Relaxed structures from a DFT study of these cases:
- a 2-atom Ir cluster on monolayer h-BN
- a single Ir adatom on monolayer h-BN
- a 3-atom Ir cluster on monolayer h-BN
- a 4-atom Ir cluster on monolayer h-BN
- a 5-atom Ir cluster on monolayer h-BN
- a 6-atom Ir cluster on monolayer h-BN

They can include metastable forms and reference structures, such as a clean host or a free molecule. Learned potentials proposed many of the starting structures, and made any amorphous part.

A slab (B25Ir3N25, net moment 3 μB), relaxed in r2SCAN+rVV10:
53
Lattice="12.4975 0 0 6.2488 10.8232 0 0 0 18.5" pbc="T T F"
B 9.997 -0.001 1.924
N 8.754 0.723 1.932
N 11.247 0.722 1.922
B 8.752 2.163 1.934
B 11.247 2.165 1.918
N 10 2.885 1.915
N 12.497 2.887 1.922
B 10.001 4.327 1.933
B 12.498 4.331 1.923
N 11.249 5.045 1.93
N 13.747 5.053 1.931
B 13.745 6.497 1.943
N 14.997 7.215 1.938
B 14.993 8.659 1.944
N 16.245 9.38 1.931
B 7.505 0 1.99
B 12.488 0.001 1.969
N 1.24 0.727 2.005
B 6.26 2.161 2.024
B 13.742 2.173 1.969
N 2.495 2.895 1.983
N 5.004 2.892 2.045
N 7.503 2.887 1.958
B 5 4.335 2
B 7.501 4.328 1.966
B 14.994 4.339 1.958
N 8.749 5.046 1.957
N 3.749 5.052 1.972
N 6.25 5.05 1.986
B 6.244 6.49 1.999
B 8.757 6.485 2.022
B 11.251 6.488 1.988
B 16.243 6.496 1.957
N 4.998 7.215 1.971
N 7.496 7.208 2.044
N 12.499 7.211 1.971
B 12.499 8.658 2.013
B 17.486 8.656 1.958
N 6.238 9.38 1.983
N 13.752 9.381 1.973
N 6.268 0.728 2.066
B 3.746 2.199 2.063
N 10.002 7.195 2.063
B 7.467 8.644 2.062
N 11.265 9.37 2.098
B 2.47 0.017 2.152
N 3.74 0.745 2.166
N 8.724 9.376 2.165
B 10.028 8.635 2.283
B 11.283 10.808 2.284
Ir 4.078 0.524 4.293
Ir 9.081 9.192 4.291
Ir 10.578 9.763 6.004

A slab (B25Ir3N25, net moment 3 μB), relaxed in PBEsol:
53
Lattice="12.5185 0 0 6.2592 10.8413 0 0 0 18.5311" pbc="T T F"
N 16.269 9.403 1.48
B 15.062 8.704 1.941
B 17.482 8.7 1.896
B 0.014 0.01 2.034
B 2.507 0 2.037
B 5.003 0 2.025
B 7.496 0.009 2.011
N 1.26 0.727 2.047
N 3.755 0.724 2.041
N 6.249 0.728 2.023
N 8.75 0.731 2.013
N 11.278 0.731 2.025
B 6.257 2.171 2.033
B 8.76 2.173 2.019
B 11.268 2.175 2.032
N 5.006 2.891 2.045
N 7.509 2.893 2.026
N 10.015 2.895 2.012
N 12.52 2.893 2.047
B 5.01 4.333 2.039
B 7.514 4.336 2.013
B 10.015 4.336 2.006
B 12.516 4.337 2.037
N 3.756 5.051 2.049
N 6.262 5.056 2.017
N 8.765 5.059 1.996
N 11.266 5.059 2.011
N 13.768 5.057 2.047
B 3.756 6.488 2.034
B 6.27 6.496 1.989
B 8.768 6.502 1.982
B 11.266 6.503 1.997
B 13.762 6.499 2.026
N 5.013 7.214 1.98
N 7.519 7.223 1.966
N 10.016 7.226 1.99
N 12.513 7.225 1.994
N 15.019 7.216 2.025
B 7.523 8.669 1.992
B 10.016 8.671 2.005
B 12.511 8.672 1.996
N 6.274 9.398 1.994
N 8.767 9.396 2.015
N 11.263 9.396 2.01
N 13.754 9.402 1.982
B 16.271 10.791 1.97
B 1.254 2.172 2.055
B 3.755 2.169 2.051
N 2.504 2.892 2.059
B 2.502 4.334 2.056
Ir 4.999 8.652 4.035
Ir 15.143 8.632 4.106
Ir 16.317 10.7 4.155

A slab (B25Ir3N25, net moment 3 μB), relaxed in rev-vdW-DF2:
53
Lattice="12.5465 0 0 6.2732 10.8656 0 0 0 18.5725" pbc="T T F"
N 16.31 9.421 1.578
B 0.014 0.009 2.017
B 2.514 0.001 2.014
B 5.015 0.001 2.016
B 7.514 0.01 2.019
N 1.263 0.729 2.017
N 3.764 0.726 2.021
N 6.265 0.729 2.018
N 8.77 0.734 2.022
N 11.305 0.733 2.031
B 1.257 2.176 2.028
B 3.764 2.174 2.031
B 6.271 2.176 2.028
B 8.78 2.179 2.024
B 11.294 2.179 2.027
N 2.51 2.897 2.034
N 5.018 2.898 2.034
N 7.525 2.9 2.027
N 10.037 2.901 2.02
N 12.549 2.9 2.029
B 2.507 4.342 2.034
B 5.02 4.343 2.037
B 7.53 4.346 2.024
B 10.037 4.346 2.016
B 12.545 4.346 2.023
N 3.764 5.062 2.037
N 6.275 5.067 2.031
N 8.783 5.07 2.014
N 11.291 5.07 2.013
N 13.799 5.067 2.025
B 3.763 6.502 2.038
B 6.282 6.512 2.02
B 8.785 6.517 2.002
B 11.289 6.517 2.002
B 13.793 6.512 2.013
N 5.022 7.229 2.033
N 7.533 7.241 1.996
N 10.037 7.243 1.999
N 12.541 7.241 1.995
N 15.052 7.229 2.02
B 7.537 8.691 1.997
B 10.037 8.691 2.003
B 12.537 8.691 2.002
B 15.09 8.715 1.979
B 17.531 8.717 1.976
N 6.29 9.422 1.995
N 8.787 9.418 2.003
N 11.288 9.418 2.006
N 13.785 9.422 2.007
B 16.31 10.826 2.011
Ir 15.113 8.679 4.194
Ir 17.503 8.661 4.189
Ir 16.323 10.741 4.265

A slab (B25Ir3N25, net moment 3 μB), relaxed in PBEsol:
53
Lattice="12.5185 0 0 6.2592 10.8413 0 0 0 18.5311" pbc="T T F"
B 10.013 -0.001 1.925
B 12.508 0.002 1.947
N 8.769 0.724 1.936
N 11.264 0.723 1.907
B 8.767 2.167 1.936
B 11.265 2.169 1.905
B 13.763 2.177 1.946
N 10.016 2.89 1.911
N 12.517 2.893 1.907
B 10.018 4.334 1.937
B 12.518 4.338 1.926
N 11.268 5.054 1.938
N 13.769 5.061 1.946
N 16.272 9.396 1.945
B 7.519 0 2
N 1.239 0.73 1.968
B 6.272 2.165 2.033
N 2.497 2.901 1.975
N 7.516 2.893 1.967
B 5.009 4.343 2.025
B 7.513 4.335 1.981
B 15.018 4.347 1.97
N 3.756 5.061 1.997
N 6.26 5.059 2.014
N 8.764 5.055 1.969
B 6.255 6.5 2.025
B 8.773 6.495 2.037
B 11.271 6.498 2.003
B 13.768 6.507 1.967
B 16.271 6.506 1.985
N 5.006 7.227 1.998
N 12.521 7.222 1.995
N 15.023 7.227 1.968
B 12.522 8.671 2.028
B 15.019 8.674 1.966
B 17.515 8.671 1.971
N 6.247 9.396 1.976
N 13.777 9.396 1.993
B 2.474 0.017 2.111
N 3.749 0.744 2.093
N 6.281 0.73 2.072
B 3.752 2.202 2.053
N 5.014 2.898 2.06
N 7.508 7.219 2.062
N 10.019 7.206 2.077
B 7.48 8.659 2.057
N 8.741 9.391 2.099
N 11.287 9.384 2.099
B 10.044 8.652 2.282
B 11.299 10.827 2.279
Ir 4.018 0.563 4.2
Ir 9.038 9.252 4.206
Ir 10.467 9.866 5.956

A slab (B25Ir3N25, net moment 3 μB), relaxed in rev-vdW-DF2:
53
Lattice="12.5465 0 0 6.2732 10.8656 0 0 0 18.5725" pbc="T T F"
B 10.036 -0.001 1.933
N 8.788 0.726 1.94
N 11.291 0.724 1.927
B 8.786 2.172 1.942
B 11.291 2.174 1.922
N 10.04 2.896 1.923
N 12.546 2.898 1.926
B 10.04 4.344 1.942
B 12.547 4.348 1.932
N 11.293 5.065 1.94
N 13.8 5.072 1.944
N 16.309 9.417 1.945
B 7.535 0 1.995
B 12.537 0.001 1.969
N 1.244 0.731 1.999
B 6.285 2.17 2.03
B 13.795 2.181 1.968
N 2.504 2.907 1.986
N 7.532 2.899 1.967
B 7.53 4.345 1.977
B 5.02 4.352 2.014
B 15.052 4.356 1.969
N 3.764 5.072 1.988
N 6.274 5.07 2.002
N 8.784 5.066 1.967
B 6.269 6.515 2.015
B 8.791 6.51 2.031
B 11.295 6.513 1.995
B 13.799 6.522 1.959
B 16.307 6.521 1.975
N 5.017 7.243 1.989
N 12.549 7.239 1.984
N 15.056 7.244 1.957
B 12.548 8.691 2.023
B 15.052 8.693 1.959
B 17.555 8.691 1.971
N 6.262 9.417 1.989
N 13.807 9.417 1.985
B 2.48 0.017 2.144
N 6.293 0.731 2.068
B 3.761 2.207 2.066
N 5.024 2.904 2.054
N 7.525 7.236 2.055
N 10.041 7.223 2.069
B 7.497 8.678 2.069
N 11.31 9.406 2.103
N 3.755 0.747 2.155
N 8.759 9.413 2.156
B 10.066 8.67 2.287
B 11.326 10.851 2.286
Ir 4.087 0.532 4.289
Ir 9.111 9.234 4.291
Ir 10.608 9.813 6.019

A slab (B25Ir4N25, net moment 2 μB), relaxed in r2SCAN+rVV10:
54
Lattice="12.4975 0 0 6.2488 10.8232 0 0 0 18.5" pbc="T T F"
B 2.506 0.009 1.938
B 5.001 0.001 1.914
N 3.75 0.722 1.91
N 6.248 0.72 1.932
B 3.749 2.166 1.927
N 2.5 2.887 1.941
N 4.998 2.881 1.94
N 12.498 7.215 1.945
B 10.009 8.659 1.936
B 12.499 8.658 1.933
N 8.758 9.386 1.944
N 11.249 9.38 1.91
N 13.742 9.381 1.95
N 1.254 0.729 1.969
N 8.746 0.723 1.994
B 6.247 2.163 1.951
B 8.747 2.163 2.004
B 11.247 2.171 2.033
B 13.75 2.174 1.968
N 7.499 2.882 1.984
N 9.998 2.886 2.029
N 12.498 2.888 2
B 2.501 4.331 1.956
B 4.995 4.323 1.983
B 7.491 4.322 2.03
B 10.002 4.326 2.032
B 12.5 4.332 1.988
N 3.746 5.046 1.967
N 6.245 5.032 2.038
N 11.249 5.051 2.002
N 13.747 5.051 1.962
B 11.257 6.492 1.969
B 13.749 6.495 1.961
B 16.242 6.491 1.992
N 4.981 7.207 2.037
N 10.007 7.216 1.963
N 14.992 7.216 1.976
B 14.99 8.658 1.997
B 13.745 10.822 1.958
B 16.237 10.82 2.043
B 12.502 0.033 2.057
N 11.245 0.726 2.067
N 8.75 5.046 2.062
B 8.777 6.483 2.051
N 7.517 7.214 2.118
B 7.53 8.675 2.084
N 6.259 9.397 2.143
N 16.23 9.386 2.06
B 6.217 6.474 2.223
B 17.465 8.64 2.229
Ir 7.088 7.046 4.293
Ir 5.931 9.092 4.315
Ir 6.09 6.478 6.291
Ir 4.938 8.49 6.304

A slab (B25Ir4N25, net moment 4 μB), relaxed in r2SCAN+rVV10:
54
Lattice="12.4975 0 0 6.2488 10.8232 0 0 0 18.5" pbc="T T F"
B 5 0.004 1.947
N 3.75 0.723 1.92
B 3.751 2.164 1.937
B 6.248 2.165 1.945
N 4.999 2.886 1.933
B 5 4.328 1.937
B 7.496 4.327 1.943
N 6.248 5.049 1.92
B 6.254 6.492 1.939
N 7.496 7.207 1.897
N 8.753 9.387 1.894
B 8.752 10.82 1.937
B 7.496 0.002 1.992
N 1.247 0.722 1.987
N 6.249 0.723 1.954
N 8.746 0.723 2.012
B 1.252 2.166 1.984
B 8.745 2.166 1.989
B 11.246 2.171 2.022
N 2.5 2.885 1.954
N 7.498 2.885 1.951
N 9.997 2.887 2.001
N 12.499 2.885 2.009
B 2.503 4.327 1.974
B 9.997 4.326 2.004
B 12.504 4.325 2.02
N 8.749 5.044 1.966
N 11.252 5.043 2.035
N 13.751 5.048 2.01
N 3.75 5.051 1.957
B 3.75 6.492 1.988
B 8.722 6.481 2.021
B 13.754 6.49 2.024
N 4.998 7.216 1.992
N 12.506 7.215 2.04
N 14.999 7.215 2.015
B 9.995 8.688 2.025
B 12.5 8.661 2.01
B 14.991 8.657 2.027
N 11.254 9.383 1.974
N 13.746 9.381 2.005
B 9.991 0.004 2.052
B 12.492 0.028 2.086
N 11.242 0.728 2.055
B 11.273 6.479 2.073
N 10.01 7.208 2.117
B 17.469 8.649 2.091
N 16.238 9.383 2.06
B 7.525 8.644 2.169
N 6.23 9.39 2.206
Ir 9.748 7.408 4.302
Ir 6.87 9.036 4.301
Ir 7.674 7.094 5.395
Ir 8.934 9.327 5.433

A slab (B25Ir4N25, net moment 2 μB), relaxed in r2SCAN+rVV10:
54
Lattice="12.4975 0 0 6.2488 10.8232 0 0 0 18.5" pbc="T T F"
B 9.998 4.332 1.949
B 12.497 4.332 1.947
N 8.752 5.054 1.939
N 11.248 5.052 1.931
N 13.743 5.055 1.935
B 3.75 6.492 1.944
B 6.248 6.492 1.947
B 8.747 6.493 1.937
B 11.248 6.492 1.93
B 13.749 6.493 1.931
N 4.999 7.216 1.946
N 7.498 7.214 1.944
N 9.998 7.214 1.933
N 12.498 7.214 1.93
N 14.998 7.215 1.937
N 11.248 0.722 2.009
B 8.751 2.175 2.025
B 11.248 2.166 1.987
B 13.745 2.174 2.027
N 2.485 2.898 2.04
N 5 2.906 2.025
N 7.513 2.898 2.038
N 10.001 2.888 1.974
N 12.495 2.888 1.973
B 4.999 4.335 1.975
B 7.502 4.335 1.977
B 14.994 4.335 1.977
N 3.746 5.056 1.953
N 6.252 5.055 1.956
B 9.993 8.648 1.973
B 12.502 8.649 1.969
B 5 8.655 1.974
B 7.493 8.651 1.975
B 15.004 8.651 1.969
N 6.248 9.379 1.993
N 8.744 9.372 1.994
N 11.248 9.368 1.994
N 13.751 9.373 1.986
N 16.248 9.379 1.988
B 16.252 10.821 2.017
B 18.742 10.821 2.02
N 1.245 0.722 2.057
N 8.753 0.721 2.053
B 8.724 10.804 2.07
B 11.247 10.787 2.125
B 13.773 10.804 2.065
N 3.739 0.706 2.152
N 6.26 0.706 2.161
B 3.748 2.203 2.226
B 6.25 2.205 2.224
Ir 3.827 1.2 4.322
Ir 6.179 1.188 4.322
Ir 3.852 2.407 6.284
Ir 6.171 2.398 6.283

A slab (B25Ir4N25, net moment 2 μB), relaxed in r2SCAN+rVV10:
54
Lattice="12.4975 0 0 6.2488 10.8232 0 0 0 18.5" pbc="T T F"
B 7.5 -0.001 1.931
N 6.25 0.722 1.922
N 8.744 0.723 1.939
B 6.25 2.165 1.922
B 8.746 2.164 1.949
N 5 2.887 1.923
N 7.497 2.885 1.928
B 4.999 4.331 1.931
B 7.497 4.327 1.947
N 6.247 5.046 1.937
N 3.75 5.052 1.94
N 13.748 9.38 1.94
B 5.01 0 1.957
B 9.991 0 1.984
N 3.759 0.727 1.977
N 11.231 0.727 2.049
B 3.756 2.173 1.959
B 11.238 2.162 2.031
N 2.504 2.893 1.981
N 9.995 2.887 1.978
B 9.996 4.328 1.99
B 12.497 4.335 2.021
B 15 4.338 1.969
N 8.748 5.048 1.975
N 11.248 5.051 2.012
N 13.747 5.052 1.991
B 3.751 6.496 1.951
B 6.245 6.488 1.982
B 8.741 6.487 2.028
B 11.252 6.491 2.02
B 13.75 6.496 1.977
N 4.997 7.211 1.964
N 7.495 7.198 2.045
N 12.499 7.215 1.991
N 14.996 7.215 1.951
B 12.507 8.657 1.968
B 14.999 8.659 1.951
B 17.492 8.656 1.989
N 6.232 9.371 2.045
N 11.257 9.38 1.978
N 16.242 9.38 1.965
B 2.53 0.017 2.118
B 13.751 2.196 2.065
N 12.495 2.89 2.057
N 10 7.211 2.054
B 10.027 8.647 2.062
N 8.766 9.377 2.143
N 1.257 0.738 2.158
B 7.468 8.638 2.228
B 18.713 10.806 2.227
Ir 0.942 0.454 4.335
Ir 8.353 9.234 4.324
Ir 7.397 8.697 6.349
Ir 6.249 10.712 6.36

A slab (B25Ir4N25, net moment 4 μB), relaxed in PBEsol:
54
Lattice="12.5185 0 0 6.2592 10.8413 0 0 0 18.5311" pbc="T T F"
B 5.009 0.005 1.948
N 3.757 0.725 1.916
N 6.261 0.725 1.944
B 3.756 2.168 1.921
B 6.258 2.169 1.929
N 2.504 2.891 1.938
N 5.007 2.891 1.915
N 7.511 2.889 1.94
B 5.009 4.336 1.922
B 7.507 4.333 1.941
N 3.756 5.058 1.94
N 6.259 5.059 1.915
B 6.263 6.504 1.945
N 7.507 7.219 1.92
N 8.767 9.405 1.915
B 8.766 10.839 1.942
B 7.509 0.002 1.985
N 1.25 0.726 1.991
N 8.762 0.723 2.008
B 1.254 2.17 1.975
B 8.761 2.168 1.982
B 11.264 2.175 2.021
N 10.013 2.891 1.997
N 12.52 2.889 2.004
B 2.506 4.336 1.959
B 10.014 4.333 2.01
B 12.525 4.332 2.018
N 8.762 5.049 1.983
N 11.272 5.05 2.044
N 13.773 5.059 2.002
B 3.756 6.502 1.98
B 13.779 6.503 2.022
N 5.004 7.229 1.996
N 12.529 7.227 2.05
N 15.026 7.228 2.01
B 12.52 8.675 2.018
B 15.015 8.672 2.027
N 11.274 9.401 1.992
N 13.768 9.397 2.003
B 10.009 0.003 2.058
B 12.514 0.03 2.108
N 11.26 0.73 2.064
B 8.734 6.489 2.065
B 11.294 6.488 2.095
N 10.028 7.217 2.127
B 10.011 8.704 2.066
B 17.499 8.663 2.113
N 16.265 9.397 2.069
B 7.539 8.658 2.201
N 6.241 9.408 2.236
Ir 9.74 7.429 4.251
Ir 6.879 9.059 4.287
Ir 7.684 7.116 5.378
Ir 8.95 9.339 5.41

A slab (B25Ir4N25, net moment 4 μB), relaxed in rev-vdW-DF2:
54
Lattice="12.5465 0 0 6.2732 10.8656 0 0 0 18.5725" pbc="T T F"
N 3.765 0.726 1.927
B 3.765 2.173 1.943
N 5.019 2.897 1.94
B 5.02 4.346 1.944
B 7.525 4.343 1.949
N 6.273 5.069 1.927
B 6.278 6.517 1.946
N 7.525 7.235 1.912
N 8.788 9.425 1.909
B 8.786 10.863 1.944
B 5.019 0.004 1.954
B 7.525 0.002 1.999
N 1.252 0.726 1.994
N 6.274 0.726 1.961
N 8.78 0.726 2.02
B 1.257 2.174 1.989
B 6.272 2.173 1.951
B 8.78 2.175 1.996
B 11.29 2.179 2.028
N 2.51 2.897 1.96
N 7.527 2.896 1.957
N 10.036 2.898 2.007
N 12.548 2.896 2.015
B 2.512 4.345 1.981
B 10.036 4.343 2.009
B 12.552 4.342 2.026
N 3.765 5.071 1.963
N 8.783 5.063 1.974
N 11.296 5.063 2.042
N 13.804 5.069 2.016
B 3.764 6.517 1.993
B 8.757 6.506 2.035
B 13.808 6.516 2.03
N 5.017 7.245 1.999
N 12.555 7.243 2.047
N 15.058 7.243 2.021
B 10.034 8.722 2.039
B 12.549 8.695 2.016
B 15.05 8.691 2.034
N 11.298 9.42 1.983
N 13.8 9.418 2.012
B 10.031 0.004 2.059
B 12.542 0.028 2.097
N 11.286 0.731 2.062
B 11.317 6.504 2.085
N 10.049 7.236 2.127
B 17.539 8.683 2.102
N 16.302 9.419 2.067
B 7.554 8.678 2.183
N 6.255 9.427 2.22
Ir 9.784 7.438 4.316
Ir 6.895 9.075 4.322
Ir 7.701 7.116 5.422
Ir 8.977 9.371 5.457

A slab (B25Ir4N25, net moment 2 μB), relaxed in PBEsol:
54
Lattice="12.5185 0 0 6.2592 10.8413 0 0 0 18.5311" pbc="T T F"
B 10.015 4.339 1.942
B 12.518 4.339 1.942
N 8.767 5.063 1.933
N 11.267 5.06 1.919
N 13.766 5.063 1.934
B 3.756 6.503 1.941
B 6.259 6.503 1.941
B 8.762 6.504 1.922
B 11.267 6.502 1.915
B 13.771 6.504 1.923
N 5.007 7.229 1.938
N 7.511 7.227 1.931
N 10.015 7.225 1.916
N 12.519 7.225 1.917
N 15.022 7.227 1.931
N 11.267 0.723 2.01
B 8.766 2.179 2.041
B 11.267 2.17 1.986
B 13.768 2.179 2.041
N 10.018 2.893 1.974
N 12.516 2.892 1.975
B 5.007 4.343 1.997
B 7.515 4.343 1.99
B 15.019 4.343 1.991
N 3.752 5.065 1.965
N 6.263 5.065 1.964
B 5.007 8.67 1.965
B 7.505 8.666 1.964
B 10.011 8.662 1.965
B 12.522 8.662 1.965
B 15.028 8.666 1.964
N 6.258 9.395 1.984
N 8.759 9.387 1.987
N 11.267 9.38 1.999
N 13.774 9.387 1.988
N 16.275 9.395 1.984
B 16.28 10.839 2.02
B 18.772 10.839 2.02
N 1.246 0.723 2.067
N 8.769 0.723 2.067
N 2.488 2.905 2.073
N 5.007 2.916 2.07
N 7.527 2.905 2.073
B 8.736 10.82 2.077
B 13.797 10.82 2.077
N 3.742 0.712 2.153
N 6.273 0.712 2.153
B 11.267 10.802 2.156
B 3.754 2.208 2.259
B 6.261 2.208 2.259
Ir 3.85 1.106 4.294
Ir 6.165 1.107 4.294
Ir 3.863 2.043 6.392
Ir 6.154 2.044 6.391

A slab (B25Ir4N25, net moment 2 μB), relaxed in rev-vdW-DF2:
54
Lattice="12.5465 0 0 6.2732 10.8656 0 0 0 18.5725" pbc="T T F"
N 8.786 5.074 1.945
N 11.292 5.072 1.939
N 13.797 5.074 1.944
B 8.781 6.519 1.943
B 11.292 6.518 1.937
B 13.802 6.519 1.941
N 10.037 7.242 1.94
N 12.547 7.242 1.939
N 15.056 7.243 1.948
N 11.292 0.724 2.018
B 8.786 2.183 2.032
B 11.292 2.175 1.995
B 13.798 2.183 2.033
N 2.494 2.91 2.046
N 5.019 2.918 2.023
N 7.543 2.909 2.043
N 10.04 2.899 1.982
N 12.544 2.899 1.982
B 10.038 4.349 1.955
B 12.546 4.349 1.955
B 5.019 4.351 1.974
B 7.531 4.352 1.982
B 15.053 4.352 1.982
N 3.761 5.075 1.958
N 6.276 5.075 1.959
B 3.765 6.517 1.952
B 6.273 6.517 1.953
N 5.019 7.244 1.955
N 7.527 7.243 1.951
B 5.019 8.689 1.984
B 7.522 8.685 1.983
B 10.033 8.683 1.98
B 12.551 8.683 1.978
B 15.062 8.685 1.98
N 6.272 9.416 2.002
N 8.779 9.409 2.001
N 11.292 9.405 2.004
N 13.805 9.409 1.998
N 16.311 9.416 2
B 16.316 10.863 2.028
B 18.815 10.863 2.029
N 1.25 0.724 2.065
N 8.788 0.724 2.063
B 8.757 10.846 2.081
B 11.292 10.829 2.142
B 13.826 10.846 2.078
N 3.752 0.711 2.168
N 6.285 0.712 2.166
B 3.764 2.212 2.228
B 6.274 2.213 2.225
Ir 3.853 1.218 4.338
Ir 6.186 1.212 4.336
Ir 3.87 2.366 6.345
Ir 6.179 2.363 6.341

A slab (B25Ir5N25, net moment 1 μB), relaxed in r2SCAN+rVV10:
55
Lattice="12.4975 0 0 6.2488 10.8232 0 0 0 18.5" pbc="T T F"
N 3.752 0.726 1.695
B 5.001 0.007 1.75
N 6.248 0.73 1.819
B 6.25 2.167 1.845
N 5.002 2.895 1.81
N 9.999 7.207 1.831
B 9.995 8.653 1.78
N 8.739 9.366 1.753
N 11.251 9.376 1.77
B 3.761 2.155 1.869
N 7.502 2.887 1.932
B 5.001 4.33 1.902
B 7.5 4.328 1.923
N 8.75 5.049 1.928
N 6.249 5.053 1.916
B 8.749 6.491 1.876
B 11.243 6.49 1.935
N 7.496 7.213 1.897
B 7.505 8.654 1.912
B 8.749 2.171 2.034
N 2.504 2.886 2.019
B 2.502 4.33 2.024
B 9.999 4.329 1.994
N 11.249 5.049 2.001
N 3.75 5.053 1.98
B 3.751 6.491 2.045
B 6.249 6.493 1.955
N 4.998 7.217 2.039
N 12.492 7.212 2.001
B 12.465 8.65 2.002
B 8.798 10.799 2.045
N 8.752 0.73 2.105
B 11.247 2.169 2.147
N 10.002 2.888 2.065
N 12.501 2.888 2.145
B 12.497 4.333 2.073
N 13.748 5.051 2.066
B 13.741 6.493 2.067
N 14.995 7.214 2.1
B 5.001 8.655 2.121
N 6.252 9.379 2.094
B 7.474 0.037 2.152
B 9.991 0.007 2.174
N 11.247 0.722 2.192
B 13.754 2.186 2.159
B 15.003 8.645 2.175
N 13.73 9.379 2.209
N 16.242 9.379 2.203
B 18.733 10.814 2.197
N 1.257 0.721 2.273
Ir 2.175 0.136 4.248
Ir 13.645 9.951 4.375
Ir 4.038 1.493 4.779
Ir 9.654 9.15 5.021
Ir 11.569 10.433 5.109

A slab (B25Ir5N25, net moment 3 μB), relaxed in r2SCAN+rVV10:
55
Lattice="12.4975 0 0 6.2488 10.8232 0 0 0 18.5" pbc="T T F"
N 3.754 0.715 1.676
B 8.752 10.816 1.748
N 1.248 0.722 1.789
B 13.742 2.166 1.813
N 2.492 2.899 1.796
N 8.758 9.378 1.825
N 11.254 9.373 1.808
B 11.238 10.818 1.834
N 12.491 2.889 1.869
B 12.494 4.329 1.91
B 14.99 4.327 1.938
N 13.746 5.053 1.923
B 11.245 6.494 1.95
N 12.499 7.214 1.926
B 9.997 8.657 1.856
B 12.498 8.656 1.895
N 13.748 9.379 1.95
B 10.001 0.006 2.034
B 12.505 0.028 2.01
N 6.248 0.72 1.973
N 8.748 0.721 2.033
N 11.245 0.728 1.991
B 3.711 2.128 2.023
B 11.246 2.169 1.95
N 9.995 2.887 2.01
B 9.998 4.33 2.02
N 11.246 5.051 1.962
B 13.746 6.494 1.962
N 9.998 7.214 1.965
N 14.999 7.215 2.025
B 14.994 8.659 2.013
B 13.749 10.821 1.985
B 6.267 2.148 2.133
B 8.752 2.163 2.06
N 7.499 2.883 2.136
N 3.747 5.049 2.102
N 8.748 5.048 2.094
B 8.752 6.494 2.073
B 16.244 6.496 2.109
N 7.506 7.21 2.148
B 17.479 8.656 2.122
N 6.244 9.389 2.146
N 16.244 9.382 2.053
B 5 4.349 2.196
B 7.503 4.329 2.158
N 6.25 5.052 2.2
B 6.261 6.5 2.185
N 4.999 7.218 2.177
B 7.541 8.67 2.187
N 4.995 2.88 2.258
Ir 4.08 2.312 4.233
Ir 6.781 9.368 4.302
Ir 4.368 0.071 4.795
Ir 1.916 2.224 5.117
Ir 8.33 10.747 5.217

A slab (B25Ir5N25, net moment 5 μB), relaxed in r2SCAN+rVV10:
55
Lattice="12.4975 0 0 6.2488 10.8232 0 0 0 18.5" pbc="T T F"
N 4.999 2.863 1.63
N 2.484 2.897 1.848
N 7.514 2.897 1.849
B 8.752 2.171 1.91
B 11.248 2.167 1.931
B 13.743 2.171 1.909
N 10.001 2.889 1.92
N 12.494 2.889 1.92
B 4.999 4.28 1.905
B 7.517 4.328 1.947
B 14.979 4.328 1.947
B 10.001 0.003 1.984
B 12.495 0.003 1.984
N 1.246 0.723 1.966
N 8.752 0.723 1.966
N 11.248 0.723 1.951
B 3.76 2.196 1.983
B 6.239 2.196 1.983
B 10.001 4.331 1.959
B 12.494 4.331 1.959
N 3.747 5.058 1.991
N 6.251 5.058 1.991
N 8.754 5.056 1.978
N 11.248 5.053 1.988
N 13.742 5.056 1.977
B 6.252 6.506 2.028
B 8.749 6.494 2.039
B 11.248 6.493 2.049
B 13.746 6.494 2.038
B 16.244 6.506 2.028
N 4.999 7.224 2.017
N 7.5 7.218 2.047
N 14.995 7.218 2.047
B 17.497 8.666 2.029
N 6.249 9.383 2.028
N 16.247 9.383 2.028
N 3.741 0.708 2.109
N 6.257 0.708 2.11
N 9.998 7.214 2.073
N 12.498 7.214 2.073
B 7.494 8.658 2.057
B 9.994 8.651 2.104
B 12.502 8.651 2.104
B 15.002 8.658 2.057
N 8.744 9.375 2.084
N 11.248 9.368 2.124
N 13.751 9.375 2.085
B 8.726 10.811 2.063
B 11.248 10.796 2.143
B 13.769 10.811 2.063
Ir 4.999 4.794 4.011
Ir 3.813 1.62 4.206
Ir 6.184 1.621 4.206
Ir 3.772 3.474 5.621
Ir 6.225 3.474 5.621

A slab (B25Ir5N25, net moment 3 μB), relaxed in r2SCAN+rVV10:
55
Lattice="12.4975 0 0 6.2488 10.8232 0 0 0 18.5" pbc="T T F"
N 3.752 5.05 1.643
N 2.488 2.865 1.696
N 5.012 7.236 1.699
B -0.001 0 1.833
N 1.249 0.714 1.807
B 1.248 2.156 1.792
B 5.005 8.665 1.794
N 6.254 9.384 1.808
N 3.748 0.706 1.935
N 11.244 0.724 1.889
B 3.717 2.147 1.93
N 12.491 2.881 1.911
B 2.53 4.306 1.923
B 3.784 6.479 1.924
B 6.248 6.53 1.931
N 7.511 7.225 1.936
B 7.505 8.663 1.873
N 8.756 9.375 1.912
N 16.248 9.389 1.913
B 8.747 10.815 1.872
B 9.997 0.006 1.958
B 11.242 2.162 1.957
B 10.001 8.657 2.029
B 7.499 0.004 2.112
N 6.245 0.721 2.123
N 8.746 0.726 2.07
B 8.744 2.167 2.105
N 4.975 2.874 2.109
N 9.993 2.886 2.069
B 9.994 4.327 2.112
B 12.483 4.309 2.065
B 4.956 4.354 2.053
N 11.247 5.046 2.126
N 13.748 5.031 2.126
N 6.247 5.078 2.11
N 8.747 5.054 2.123
B 8.75 6.5 2.054
B 11.249 6.49 2.145
N 10.005 7.213 2.085
N 15.015 7.225 2.128
B 12.502 8.659 2.146
B 15.008 8.681 2.066
N 11.253 9.376 2.084
N 13.751 9.383 2.126
B 11.243 10.818 2.053
B 6.246 2.158 2.152
N 7.489 2.892 2.161
B 7.503 4.336 2.153
B 13.748 6.494 2.194
N 12.505 7.211 2.184
Ir 14.647 4.605 4.219
Ir 15.832 6.657 4.22
Ir 4.257 3.366 4.258
Ir 5.461 5.452 4.26
Ir 3.798 5.02 6.08
